Relaxed point defects in La2HgPdO6 (P21/c)

Each is one defect in a periodic cell, named by the atoms that it adds and removes. Nearby atoms may have rearranged, and its site needn't be the most stable one. Unless it was free, the lattice is the bulk crystal's, which may come from another functional.

One O vacancy (Hg8La16O47Pd8, charge +2), loosely relaxed in r2SCAN:
79
Lattice="-11.339 0 0.0755 -5.6594 6.1163 -7.9899 -5.6594 -6.1163 -7.9899" pbc="T T T"
La -14.225 -0.403 -14.005
O -11.899 0.36 -13.988
La -19.95 -0.56 -13.701
O -17.763 0.464 -13.734
O -16.045 -1.625 -12.623
O -9.715 1.188 -12.613
O -10.34 -1.724 -12.426
O -15.338 1.076 -12.363
Pd -11.311 0.055 -12.079
Pd -16.999 0 -11.92
O -12.997 -1.008 -11.768
Hg -14.299 -2.909 -11.697
Hg -14.397 3.24 -11.658
O -12.306 1.797 -11.616
O -18.687 -1.075 -11.496
O -17.955 1.604 -11.185
O -10.76 -0.195 -10.161
La -11.239 -2.673 -10.071
O -16.219 -0.461 -10.115
La -13.961 0.45 -10.148
La -11.303 3.415 -9.982
O -8.928 -3.302 -9.93
La -8.432 0.37 -9.876
O -8.979 2.75 -9.905
La -17.28 -2.635 -9.804
La -17.309 3.473 -9.845
O -15.023 -3.546 -9.641
O -15.067 2.582 -9.641
O -13.148 -1.462 -8.744
O -13.232 4.641 -8.73
O -12.584 -4.168 -8.519
O -12.597 1.888 -8.548
O -7.556 4.797 -8.386
O -7.526 -1.291 -8.349
O -6.771 -4.036 -8.163
O -6.783 2.028 -8.212
Pd -14.102 -2.973 -7.972
Pd -8.519 -3.04 -7.979
Hg -16.739 0.117 -8.034
Pd -8.504 3.044 -7.965
Hg -11.468 -0.04 -7.869
Pd -14.152 3.034 -7.916
O -10.258 -2.026 -7.792
Hg -11.523 5.997 -7.82
O -10.225 4.053 -7.71
O -9.472 -4.814 -7.576
O -9.447 1.279 -7.542
O -15.747 -2.025 -7.352
O -15.694 4.187 -7.295
O -15.086 1.459 -7.081
O -13.278 -2.609 -6.186
O -13.233 3.452 -6.172
La -11.03 -3.467 -6.041
O -8.184 -2.783 -6.012
La -8.507 -0.365 -5.982
La -10.993 2.607 -5.973
O -8.042 3.312 -6.027
La -5.872 -3.283 -5.858
O -6.154 0.229 -5.913
La -5.696 2.667 -5.936
La -14.344 -0.439 -5.757
O -12.079 0.431 -5.693
O -10.404 -1.614 -4.62
O -4.683 -1.752 -4.357
O -9.658 1.077 -4.341
O -3.927 0.997 -4.161
Hg -14.01 -3.189 -4.099
Hg -13.942 2.825 -4.148
Pd -5.648 -0.006 -3.977
Pd -11.327 0 -3.876
O -7.351 -1.062 -3.799
O -6.606 1.775 -3.591
O -12.986 -1.094 -3.435
O -12.261 1.605 -3.145
La -8.24 0.4 -2.142
O -10.542 -0.428 -2.026
O -5.185 -0.272 -2.036
La -2.858 0.379 -1.919
Hg -11.212 0.046 0.01

One O vacancy (Hg8La16O47Pd8, charge +1, atomic moments summing to 0.9 μB), relaxed in r2SCAN:
79
Lattice="-11.339 0 0.0755 -5.6594 6.1163 -7.9899 -5.6594 -6.1163 -7.9899" pbc="T T T"
La -14.213 -0.402 -14.009
O -11.883 0.35 -13.996
La -19.958 -0.549 -13.72
O -17.777 0.467 -13.715
O -16.048 -1.616 -12.652
O -9.692 1.163 -12.572
O -10.332 -1.725 -12.435
O -15.344 1.083 -12.387
Pd -11.3 0.05 -12.079
Hg -19.65 2.922 -12.081
Pd -16.994 -0.001 -11.916
O -12.992 -1.016 -11.776
Hg -14.32 -2.898 -11.694
Hg -14.396 3.23 -11.674
O -12.293 1.795 -11.612
O -18.68 -1.079 -11.489
O -17.941 1.592 -11.15
O -10.743 -0.181 -10.171
O -16.19 -0.47 -10.125
La -13.925 0.444 -10.123
La -11.298 -2.63 -10.033
La -11.299 3.42 -9.989
O -8.969 -3.307 -9.925
La -8.445 0.364 -9.885
O -8.976 2.757 -9.912
La -17.25 -2.637 -9.778
La -17.302 3.475 -9.829
O -15.034 -3.579 -9.668
O -15.058 2.59 -9.646
O -13.128 -1.358 -8.76
O -13.243 4.657 -8.721
O -12.557 -4.188 -8.512
O -12.576 1.939 -8.529
O -7.53 -1.293 -8.353
O -7.557 4.795 -8.381
O -6.774 -4.058 -8.175
O -6.785 2.027 -8.199
Pd -8.518 -3.049 -7.98
Hg -16.735 0.117 -8.049
Pd -8.508 3.043 -7.965
Pd -14.147 -3.065 -7.933
Pd -14.155 3.048 -7.916
O -10.236 -2.023 -7.779
Hg -11.503 -0.056 -7.84
Hg -11.528 6.004 -7.816
O -10.225 4.065 -7.717
O -9.466 -4.821 -7.573
O -9.467 1.277 -7.548
O -15.796 -2.039 -7.355
O -15.718 4.185 -7.307
O -15.085 1.461 -7.09
O -13.249 3.462 -6.161
La -11.048 -3.468 -6.053
O -13.292 -2.638 -6.15
O -8.158 -2.788 -6.016
La -8.512 -0.373 -5.995
La -11.008 2.61 -5.988
O -8.049 3.306 -6.026
La -5.847 -3.296 -5.873
O -6.163 0.235 -5.92
La -5.698 2.664 -5.93
La -14.354 -0.469 -5.798
O -12.103 0.444 -5.672
O -10.411 -1.613 -4.63
O -4.686 -1.752 -4.37
O -9.662 1.081 -4.369
O -3.915 0.982 -4.186
Hg -13.953 2.84 -4.12
Pd -5.646 -0.007 -3.987
Pd -11.325 0.008 -3.873
O -7.357 -1.053 -3.798
O -6.591 1.782 -3.592
O -12.971 -1.087 -3.41
O -12.251 1.617 -3.135
O -5.176 -0.284 -2.052
La -8.228 0.424 -2.131
O -10.523 -0.439 -2.038
La -2.86 0.382 -1.924
Hg -11.198 0.058 -0.009

One Hg vacancy (Hg7La16O48Pd8, charge -2), loosely relaxed in r2SCAN:
79
Lattice="-11.339 0 0.0755 -5.6594 6.1163 -7.9899 -5.6594 -6.1163 -7.9899" pbc="T T T"
La -20.145 -0.452 -14.092
La -14.104 -0.412 -13.995
O -17.781 0.309 -13.8
O -11.887 0.257 -13.836
O -16.043 -1.698 -12.552
O -10.395 -1.743 -12.538
O -9.606 1.028 -12.414
O -15.327 1.051 -12.446
Pd -16.989 -0.007 -11.958
Pd -11.289 -0.011 -11.964
O -12.968 -1.052 -11.551
O -18.584 -1.127 -11.414
O -12.23 1.69 -11.386
O -17.897 1.731 -11.335
O -10.583 -0.364 -10.095
O -16.268 -0.335 -10.103
La -14.02 0.432 -9.966
La -8.336 0.419 -10.034
La -11.439 3.522 -9.97
La -11.417 -2.653 -9.937
La -17.097 -2.636 -9.888
O -9.143 -3.375 -9.814
O -14.797 -3.346 -9.817
O -14.877 2.73 -9.826
O -9.194 2.69 -9.829
La -17.138 3.625 -9.754
O -13.201 -1.311 -8.525
O -7.569 -1.294 -8.487
O -13.296 4.792 -8.465
O -6.797 -4.057 -8.352
O -12.49 2.025 -8.4
O -7.62 4.745 -8.437
O -12.414 -4.054 -8.289
O -6.837 2.007 -8.345
Hg -11.328 0 -7.953
Hg -5.659 0 -7.99
Pd -14.184 3.036 -7.958
Pd -8.543 3.031 -7.961
Pd -14.113 -3.03 -7.944
Pd -8.47 -3.036 -7.949
O -15.819 -2.006 -7.561
O -15.858 4.057 -7.555
O -10.241 4.055 -7.617
O -15.035 -4.744 -7.47
O -10.165 -2.024 -7.508
O -9.36 -4.789 -7.438
O -15.087 1.294 -7.421
O -9.455 1.311 -7.383
La -5.517 -3.627 -6.152
O -13.462 -2.689 -6.077
O -7.777 -2.728 -6.082
O -7.86 3.345 -6.089
O -13.513 3.375 -6.092
La -5.561 2.636 -6.021
La -11.238 2.653 -5.97
La -11.217 -3.521 -5.937
La -14.32 -0.418 -5.873
La -8.636 -0.431 -5.94
O -6.388 0.336 -5.802
O -12.073 0.364 -5.812
O -4.758 -1.732 -4.572
O -10.423 -1.69 -4.521
O -4.072 1.127 -4.492
O -9.689 1.053 -4.356
Hg -8.497 -3.058 -3.958
Hg -8.498 3.059 -3.957
Hg -14.168 -3.059 -3.921
Pd -11.367 0.01 -3.945
Pd -5.666 0.007 -3.948
Hg -14.168 3.059 -3.92
O -7.328 -1.052 -3.459
O -13.049 -1.029 -3.491
O -12.261 1.742 -3.37
O -6.613 1.697 -3.353
O -10.769 -0.257 -2.072
O -4.873 -0.309 -2.106
La -8.551 0.412 -1.913
La -2.51 0.453 -1.816
Hg -5.668 0.001 0.036

One interstitial O atom (Hg8La16O49Pd8, charge -2), loosely relaxed in r2SCAN:
81
Lattice="-11.339 0 0.0755 -5.6594 6.1163 -7.9899 -5.6594 -6.1163 -7.9899" pbc="T T T"
La -19.788 -0.34 -14.074
La -14.706 -0.411 -13.904
O -17.398 0.343 -13.835
O -12.499 0.548 -13.497
O -10.632 -1.694 -12.641
O -9.743 1.078 -12.485
O -16.169 -1.77 -12.35
O -15.348 1.075 -12.145
Hg -13.831 2.862 -12.14
Pd -17.058 0.018 -11.896
Pd -11.423 0.052 -11.896
Hg -8.721 3.092 -11.86
Hg -8.612 -2.865 -11.845
O -18.818 -0.921 -11.722
O -17.994 1.772 -11.42
O -13.033 -1.008 -11.323
O -12.216 1.668 -11.049
La -11.495 -2.631 -10.337
O -10.451 -0.436 -10.168
La -16.897 -2.806 -9.959
O -16.545 -0.356 -9.955
La -8.236 0.423 -9.969
O -14.464 -3.347 -9.926
La -14.258 0.479 -9.883
O -14.727 2.842 -9.867
La -17.065 3.462 -9.922
O -9.314 -3.423 -9.75
O -9.313 2.573 -9.701
La -11.535 3.534 -9.669
O -7.436 -1.502 -8.773
O -7.697 4.67 -8.661
O -6.952 -4.169 -8.561
Hg -11.379 -5.453 -8.385
O -6.88 1.967 -8.368
O -13.241 4.704 -8.325
O -13.589 -0.965 -8.194
O -11.88 -3.055 -8.134
Hg -11.28 -0.167 -8.099
O -12.461 1.97 -8.121
Pd -8.456 -3.004 -7.96
Pd -13.823 -2.932 -8.005
O -13.499 -4.931 -7.887
Pd -14.207 2.991 -7.926
Pd -8.563 3.011 -7.899
O -15.819 -2.432 -7.803
Hg -5.723 -0.352 -7.759
O -15.92 3.967 -7.744
Hg -6.195 5.744 -7.602
O -15.22 1.272 -7.466
O -10.234 4.076 -7.471
O -15.797 -5.373 -7.328
O -9.465 -4.608 -7.237
O -9.838 -1.754 -7.175
O -9.448 1.386 -7.177
O -7.576 -2.583 -6.206
La -5.464 2.576 -6.152
La -5.413 -3.654 -6.143
O -7.75 3.538 -6.124
O -13.533 -2.726 -6.037
O -13.709 3.299 -5.998
La -14.195 -0.352 -5.89
O -11.855 0.185 -5.877
La -11.379 2.574 -5.939
La -11.226 -3.333 -5.809
O -6.393 0.366 -5.775
La -8.674 -0.376 -5.706
O -4.685 -1.647 -4.76
O -4.077 1.149 -4.4
O -10.343 -1.738 -4.194
O -9.743 1.066 -4.103
Hg -8.408 2.98 -4.126
Pd -5.659 -0.054 -3.95
Pd -11.411 -0.028 -3.921
O -13.106 -1.093 -3.644
O -12.383 1.74 -3.573
O -7.302 -1.14 -3.43
O -6.688 1.479 -3.247
O -4.854 -0.405 -2.132
La -2.576 0.488 -2.077
O -11.089 -0.202 -1.983
La -8.747 0.201 -1.834

One interstitial O atom (Hg8La16O49Pd8, charge -1, atomic moments summing to 0.9 μB), loosely relaxed in r2SCAN:
81
Lattice="-11.339 0 0.0755 -5.6594 6.1163 -7.9899 -5.6594 -6.1163 -7.9899" pbc="T T T"
La -19.802 -0.387 -13.992
La -14.686 -0.426 -13.932
O -17.43 0.331 -13.869
O -12.416 0.493 -13.571
O -10.585 -1.702 -12.636
O -9.744 1.087 -12.52
O -16.155 -1.769 -12.367
O -15.336 1.061 -12.176
Hg -13.893 2.903 -12.097
Hg -8.601 -2.903 -11.861
Pd -17.048 0.011 -11.91
Pd -11.393 0.036 -11.92
Hg -8.691 3.088 -11.878
O -18.793 -0.95 -11.685
O -17.978 1.764 -11.428
O -12.994 -1.027 -11.33
O -12.217 1.668 -11.115
La -11.461 -2.629 -10.278
O -10.446 -0.416 -10.185
O -16.533 -0.344 -9.979
La -8.219 0.419 -9.953
O -14.508 -3.339 -9.898
La -16.919 -2.789 -9.942
La -14.23 0.465 -9.899
O -14.744 2.83 -9.865
La -17.082 3.464 -9.918
O -9.281 -3.414 -9.746
O -9.298 2.585 -9.731
La -11.527 3.518 -9.703
O -7.425 -1.492 -8.725
O -7.701 4.678 -8.66
O -6.928 -4.18 -8.515
O -6.882 1.967 -8.373
Hg -11.413 -5.565 -8.307
O -13.25 4.743 -8.347
O -13.488 -0.981 -8.215
O -11.939 -3.313 -8.133
Hg -11.259 -0.104 -8.11
O -12.481 1.987 -8.147
Pd -13.866 -2.92 -7.983
Pd -8.454 -3.016 -7.943
Pd -14.212 3.011 -7.931
Pd -8.564 3.014 -7.918
O -13.77 -4.88 -7.799
O -15.808 -2.355 -7.76
Hg -5.704 -0.302 -7.769
O -15.945 3.977 -7.726
Hg -6.17 5.764 -7.616
O -15.208 1.278 -7.467
O -10.238 4.079 -7.494
O -15.749 -5.34 -7.341
O -9.455 -4.623 -7.243
O -9.888 -1.779 -7.226
O -9.458 1.374 -7.232
O -7.616 -2.6 -6.17
La -5.437 -3.589 -6.103
La -5.485 2.578 -6.138
O -7.768 3.516 -6.127
O -13.513 -2.696 -6.028
O -13.684 3.293 -6.01
La -14.18 -0.341 -5.887
O -11.847 0.198 -5.866
La -11.358 2.581 -5.939
La -11.209 -3.344 -5.805
La -8.688 -0.378 -5.751
O -6.406 0.369 -5.766
O -4.689 -1.638 -4.738
O -4.076 1.145 -4.391
O -10.339 -1.724 -4.203
O -9.738 1.077 -4.143
Hg -8.4 3.009 -4.091
Pd -11.407 -0.015 -3.914
Pd -5.669 -0.04 -3.941
O -13.097 -1.079 -3.625
O -12.376 1.747 -3.547
O -7.307 -1.13 -3.442
O -6.69 1.501 -3.228
O -4.891 -0.396 -2.114
La -2.599 0.484 -2.065
O -11.06 -0.197 -1.97
La -8.73 0.211 -1.907

One interstitial La atom (Hg8La17O48Pd8, charge +3), loosely relaxed in r2SCAN:
81
Lattice="-11.339 0 0.0755 -5.6594 6.1163 -7.9899 -5.6594 -6.1163 -7.9899" pbc="T T T"
La -20.083 -0.734 -14.087
La -14.346 -0.472 -13.953
O -12.076 0.413 -13.95
O -17.798 0.57 -13.82
La -19.428 2.205 -12.975
O -10.51 -1.748 -12.646
O -16.151 -1.691 -12.509
O -9.814 1.023 -12.455
O -15.365 1.073 -12.408
Pd -11.423 -0.029 -12.082
Pd -17.071 0.043 -11.994
Hg -8.461 -2.98 -11.921
O -18.839 -0.893 -11.773
O -13.112 -1.088 -11.735
O -12.343 1.652 -11.422
O -18.026 1.679 -11.237
Hg -8.839 3.936 -10.819
La -11.48 -2.653 -10.199
O -10.708 -0.368 -10.245
O -16.373 -0.326 -10.153
La -14.093 0.338 -10.079
La -16.88 -2.673 -9.986
La -8.437 0.261 -9.964
O -9.165 -3.259 -9.877
O -14.684 -3.493 -9.828
O -14.741 2.696 -9.818
La -17.02 3.321 -9.8
La -11.744 3.378 -9.831
O -9.503 2.411 -9.584
O -13.089 -1.38 -8.824
O -7.332 -1.411 -8.704
O -7.677 4.637 -8.691
O -6.708 -4.07 -8.461
O -12.196 -4.03 -8.394
O -6.962 1.899 -8.355
O -13.301 4.703 -8.348
O -12.558 1.874 -8.242
Pd -8.354 -2.98 -8.068
Pd -13.917 -3.008 -8.046
Hg -11.343 -0.047 -8.003
Hg -5.775 6.01 -7.958
Hg -16.978 -0.092 -7.936
Pd -14.233 2.919 -7.916
Pd -8.6 2.98 -7.889
O -15.648 -2.053 -7.613
O -9.882 -1.75 -7.625
O -15.917 3.962 -7.562
O -9.258 -4.758 -7.55
O -15.209 1.247 -7.465
O -10.253 4.125 -7.486
O -14.754 -4.687 -7.202
O -9.531 1.373 -7.172
O -13.017 -2.353 -6.388
La -10.781 -3.381 -6.241
O -7.82 -2.669 -6.179
La -5.616 -3.389 -6.146
O -7.775 3.418 -6.139
La -5.573 2.481 -5.996
O -13.632 3.132 -6.012
La -14.182 -0.269 -5.912
La -11.298 2.624 -5.921
La -8.605 -0.353 -5.85
O -6.308 0.182 -5.841
O -11.858 0.313 -5.753
O -4.519 -1.752 -4.679
O -10.406 -1.771 -4.454
O -4.032 1.094 -4.381
O -9.588 0.934 -4.11
Hg -8.508 2.958 -4.07
Hg -8.487 -3.098 -4.016
Pd -5.599 -0.111 -3.989
Pd -11.316 -0.038 -3.872
O -13.125 -0.912 -3.705
O -7.265 -1.188 -3.496
O -6.624 1.533 -3.457
O -12.201 1.726 -3.387
O -4.86 -0.49 -2.148
La -8.401 0.328 -1.964
O -10.724 -0.416 -1.948
La -2.628 0.654 -1.942
Hg -5.663 0.009 -0.004

One interstitial Hg atom (Hg9La16O48Pd8, charge +2), loosely relaxed in r2SCAN:
81
Lattice="-11.339 0 0.0755 -5.6594 6.1163 -7.9899 -5.6594 -6.1163 -7.9899" pbc="T T T"
La -19.972 -0.674 -14.072
La -14.234 -0.429 -13.965
O -11.92 0.385 -13.934
O -17.748 0.383 -13.81
Hg -19.542 2.19 -12.971
O -10.454 -1.79 -12.58
O -15.98 -1.676 -12.516
O -15.318 1.106 -12.445
O -9.447 0.72 -12.267
Pd -16.97 0.007 -11.974
Pd -11.299 -0.031 -12.046
O -13.025 -0.981 -11.751
O -18.55 -1.151 -11.521
O -12.157 1.73 -11.491
O -17.949 1.656 -11.339
O -10.685 -0.377 -10.173
La -11.417 -2.67 -10.064
O -16.266 -0.276 -10.119
La -17.024 -2.577 -9.963
La -8.363 0.309 -10.046
La -13.995 0.368 -10.046
O -9.113 -3.266 -9.878
La -17.019 3.35 -9.852
La -11.671 3.45 -9.862
O -14.809 -3.442 -9.841
O -14.767 2.693 -9.838
O -9.429 2.487 -9.652
O -13.124 -1.405 -8.731
O -7.646 4.681 -8.674
O -12.391 -4.149 -8.454
O -7.47 -1.318 -8.54
O -6.743 -4.03 -8.403
O -12.554 1.881 -8.363
O -6.913 1.957 -8.403
O -13.284 4.732 -8.416
Pd -14.044 -3.047 -8.046
Pd -8.425 -2.989 -8.016
Hg -11.295 -0.008 -7.996
Pd -14.196 2.955 -7.952
Hg -16.989 -0.025 -7.931
Pd -8.569 3.015 -7.927
Hg -16.976 6.094 -7.93
O -15.709 -1.995 -7.582
O -10.071 -1.923 -7.6
O -15.872 4.001 -7.57
O -9.321 -4.764 -7.525
O -15.157 1.276 -7.456
O -10.233 4.111 -7.526
O -14.964 -4.723 -7.304
O -9.497 1.388 -7.224
O -13.182 -2.519 -6.32
La -10.944 -3.48 -6.078
La -5.596 -3.376 -6.122
O -7.843 -2.706 -6.136
O -13.522 3.198 -6.079
O -7.8 3.418 -6.135
La -5.582 2.55 -6.014
La -8.643 -0.395 -5.917
La -14.224 -0.328 -5.942
La -11.207 2.645 -5.892
O -11.899 0.338 -5.802
O -6.381 0.259 -5.838
O -4.656 -1.67 -4.659
O -10.446 -1.758 -4.461
O -4.076 1.122 -4.49
O -9.585 0.95 -4.201
Hg -8.461 -3.071 -3.989
Pd -5.642 -0.036 -3.999
Hg -8.467 3.034 -3.995
Pd -11.314 0.004 -3.917
Hg -14.16 3.04 -3.941
O -13.167 -0.749 -3.711
O -7.282 -1.135 -3.495
O -6.627 1.641 -3.435
O -12.162 1.765 -3.396
Hg -3.092 -2.213 -3.013
O -4.842 -0.417 -2.174
O -10.715 -0.403 -2.018
La -8.39 0.396 -1.985
La -2.606 0.628 -1.889
Hg -5.632 -0.005 -0.006

One interstitial Pd atom (Hg8La16O48Pd9, charge +4), loosely relaxed in r2SCAN:
81
Lattice="-11.339 0 0.0755 -5.6594 6.1163 -7.9899 -5.6594 -6.1163 -7.9899" pbc="T T T"
La -19.989 -0.447 -14.05
La -14.171 -0.517 -13.958
O -11.944 0.359 -13.868
O -17.658 0.045 -13.761
O -10.297 -1.664 -12.703
O -15.949 -1.827 -12.464
O -9.516 1.067 -12.441
O -15.247 0.931 -12.349
Pd -11.22 -0.013 -12.031
Hg -14.145 3.012 -11.967
Hg -8.523 3.055 -11.954
Hg -8.518 -3.041 -11.929
Pd -16.887 -0.158 -11.906
O -12.852 -1.089 -11.527
O -17.807 1.628 -11.461
O -18.467 -1.293 -11.403
O -12.157 1.624 -11.318
O -10.416 -0.536 -10.302
La -8.152 0.347 -10.157
O -16.221 -0.42 -10.056
La -11.518 3.569 -10.029
La -11.44 -2.736 -9.935
La -14.001 0.376 -9.943
O -14.82 2.695 -9.921
La -17.14 3.434 -9.868
O -9.139 -3.437 -9.768
La -17.041 -2.727 -9.838
O -9.266 2.62 -9.803
O -14.678 -3.265 -9.716
Hg -10.908 0.612 -8.624
O -6.885 1.935 -8.464
O -7.552 4.726 -8.524
O -13.32 4.808 -8.473
O -7.651 -1.316 -8.442
O -12.99 -1.267 -8.277
O -12.482 2.116 -8.331
O -12.445 -4.126 -8.189
O -6.814 -3.993 -8.204
Hg -5.71 -0.016 -8.059
Pd -8.511 3.038 -7.977
Pd -14.223 3.064 -8.001
Pd -8.539 -3.076 -7.901
Hg -11.349 6.03 -7.933
Pd -14.076 -3.007 -7.835
O -10.328 -2.147 -7.765
O -15.915 4.094 -7.678
O -15.779 -1.961 -7.451
O -15.153 1.338 -7.479
O -10.134 4.116 -7.511
O -9.388 -4.843 -7.378
O -15.116 -4.694 -7.431
O -9.495 1.458 -7.22
Pd -11.654 -1.195 -6.686
La -5.493 2.669 -6.052
O -13.654 3.336 -6.103
O -7.759 3.314 -6.147
La -5.596 -3.455 -6.003
O -7.917 -2.657 -6.016
O -13.352 -2.574 -5.982
La -11.333 2.714 -5.962
La -14.621 -0.358 -5.855
La -8.501 -0.272 -5.861
O -6.228 0.339 -5.85
La -11.127 -3.89 -5.826
O -12.351 0.389 -5.687
O -10.592 -1.499 -4.972
O -4.838 -1.725 -4.444
O -9.864 1.124 -4.361
O -4.08 1.129 -4.297
Hg -8.484 3.029 -3.983
Pd -11.49 0.024 -3.92
Pd -5.741 0.034 -3.94
O -7.44 -0.999 -3.579
O -13.082 -1.155 -3.412
O -6.719 1.697 -3.393
O -12.391 1.606 -3.156
O -10.66 -0.39 -2.158
O -5.095 -0.266 -2.073
La -2.813 0.363 -1.935
La -8.428 0.463 -1.923
Hg -11.375 0.041 -0.01

One interstitial Pd atom (Hg8La16O48Pd9, charge +2), loosely relaxed in r2SCAN:
81
Lattice="-11.339 0 0.0755 -5.6594 6.1163 -7.9899 -5.6594 -6.1163 -7.9899" pbc="T T T"
La -20.004 -0.383 -14.129
La -14.224 -0.47 -13.849
O -12.005 0.408 -13.842
O -17.652 -0.084 -13.745
O -10.31 -1.613 -12.789
O -9.614 1.042 -12.478
O -15.945 -1.865 -12.3
O -15.343 0.959 -12.31
Pd -11.267 -0.035 -12.018
Pd -16.932 -0.175 -11.859
Hg -8.627 -2.938 -11.843
Hg -8.651 3.112 -11.767
O -12.921 -1.099 -11.492
O -17.892 1.617 -11.449
O -18.455 -1.346 -11.281
O -12.209 1.57 -11.247
O -10.462 -0.562 -10.278
La -8.19 0.352 -10.155
La -11.642 3.575 -10.079
O -16.281 -0.369 -9.99
O -14.72 2.715 -9.977
La -16.812 -2.792 -9.937
La -14.042 0.339 -9.873
La -17.087 3.434 -9.93
O -14.453 -3.18 -9.818
La -11.568 -2.724 -9.795
O -9.262 -3.441 -9.742
O -9.399 2.588 -9.712
O -7.539 4.66 -8.751
Hg -10.878 0.667 -8.597
O -6.914 1.921 -8.55
O -13.288 4.846 -8.463
O -6.772 -3.861 -8.303
O -7.975 -1.147 -8.27
O -12.564 -4.331 -8.157
O -12.391 2.228 -8.226
O -12.984 -1.274 -8.146
Hg -5.816 -0.104 -7.995
Pd -14.189 3.08 -8.022
Pd -8.486 3.066 -7.967
Hg -11.196 6.045 -7.994
Pd -8.568 -3.077 -7.896
Pd -14.104 -3.066 -7.841
O -15.913 4.08 -7.769
O -15.243 -4.72 -7.605
O -10.502 -2.564 -7.59
O -15.081 1.297 -7.559
O -15.757 -1.93 -7.534
O -9.231 -4.93 -7.436
O -10.017 4.2 -7.336
O -9.495 1.564 -7.116
Pd -11.469 -1.109 -6.677
O -7.559 3.457 -6.243
La -5.515 -3.464 -6.075
O -7.834 -2.668 -6.051
La -5.327 2.634 -6.099
O -13.767 3.369 -6.087
O -13.639 -2.901 -5.885
La -14.424 -0.458 -5.884
La -8.513 -0.277 -5.856
La -11.404 2.814 -5.91
La -11.406 -3.882 -5.801
O -6.263 0.419 -5.835
O -12.209 0.49 -5.75
O -10.496 -1.482 -4.908
O -4.83 -1.706 -4.564
O -3.989 1.09 -4.37
O -9.725 1.155 -4.212
Hg -8.3 2.956 -4.171
Hg -8.5 -3.155 -4.088
Pd -5.668 0.029 -3.968
Pd -11.438 0.089 -3.938
O -13.076 -1.062 -3.605
O -7.375 -0.995 -3.573
O -12.363 1.722 -3.286
O -6.586 1.669 -3.315
O -4.958 -0.381 -2.151
O -10.725 -0.337 -2.114
La -2.731 0.437 -2.037
La -8.45 0.474 -1.954
Hg -0.209 -0.013 -0.033

One interstitial Pd atom (Hg8La16O48Pd9, charge +1, atomic moments summing to 1 μB), loosely relaxed in r2SCAN:
81
Lattice="-11.339 0 0.0755 -5.6594 6.1163 -7.9899 -5.6594 -6.1163 -7.9899" pbc="T T T"
La -20.006 -0.401 -14.119
La -14.261 -0.456 -13.83
O -17.629 -0.088 -13.773
O -12.079 0.444 -13.763
O -10.339 -1.609 -12.799
O -9.619 1.038 -12.47
O -15.919 -1.834 -12.328
O -15.373 1.014 -12.337
Pd -11.276 -0.037 -11.994
Pd -16.934 -0.16 -11.88
Hg -8.657 -2.94 -11.83
Hg -8.677 3.144 -11.736
O -12.927 -1.103 -11.464
O -17.918 1.62 -11.462
O -18.457 -1.35 -11.339
O -12.204 1.56 -11.193
O -10.422 -0.587 -10.275
La -8.18 0.345 -10.173
O -16.292 -0.347 -10.008
O -14.7 2.724 -9.976
La -11.658 3.573 -10.044
La -16.802 -2.768 -9.933
La -17.053 3.42 -9.947
O -14.46 -3.189 -9.841
La -11.598 -2.695 -9.756
La -14.027 0.355 -9.843
O -9.29 -3.45 -9.737
O -9.401 2.562 -9.698
O -7.529 4.642 -8.79
Hg -10.848 0.672 -8.593
O -6.9 1.922 -8.54
O -13.27 4.823 -8.458
O -6.781 -3.87 -8.349
O -7.966 -1.155 -8.303
O -12.864 -1.084 -8.178
O -12.397 2.209 -8.227
O -12.573 -4.358 -8.142
Hg -5.832 -0.104 -7.977
Pd -14.19 3.066 -8.017
Pd -8.478 3.071 -7.963
Hg -5.915 6.034 -7.97
Pd -8.555 -3.076 -7.908
Pd -14.13 -3.071 -7.849
O -15.913 4.044 -7.775
O -15.376 -4.933 -7.607
O -10.482 -2.555 -7.552
O -15.792 -1.907 -7.562
O -9.18 -4.941 -7.463
O -15.095 1.293 -7.545
O -10.037 4.199 -7.38
O -9.479 1.582 -7.082
Pd -11.428 -1.068 -6.667
O -7.547 3.5 -6.251
La -5.477 -3.495 -6.102
O -7.788 -2.655 -6.076
La -5.324 2.628 -6.103
O -13.78 3.353 -6.079
O -13.695 -2.912 -5.873
La -14.394 -0.47 -5.905
La -11.414 2.828 -5.911
La -11.477 -3.856 -5.816
La -8.519 -0.287 -5.841
O -6.302 0.449 -5.805
O -12.197 0.523 -5.742
O -10.496 -1.513 -4.875
O -4.838 -1.697 -4.606
O -3.982 1.075 -4.386
O -9.714 1.153 -4.199
Hg -8.276 2.938 -4.184
Hg -8.465 -3.167 -4.11
Pd -5.662 0.025 -3.961
Pd -11.429 0.092 -3.934
O -13.075 -1.052 -3.619
O -7.38 -0.991 -3.554
O -12.34 1.74 -3.297
O -6.561 1.661 -3.271
O -4.903 -0.421 -2.173
O -10.728 -0.373 -2.136
La -2.693 0.462 -2.037
La -8.482 0.466 -1.916
Hg -5.512 -0.029 -0.04
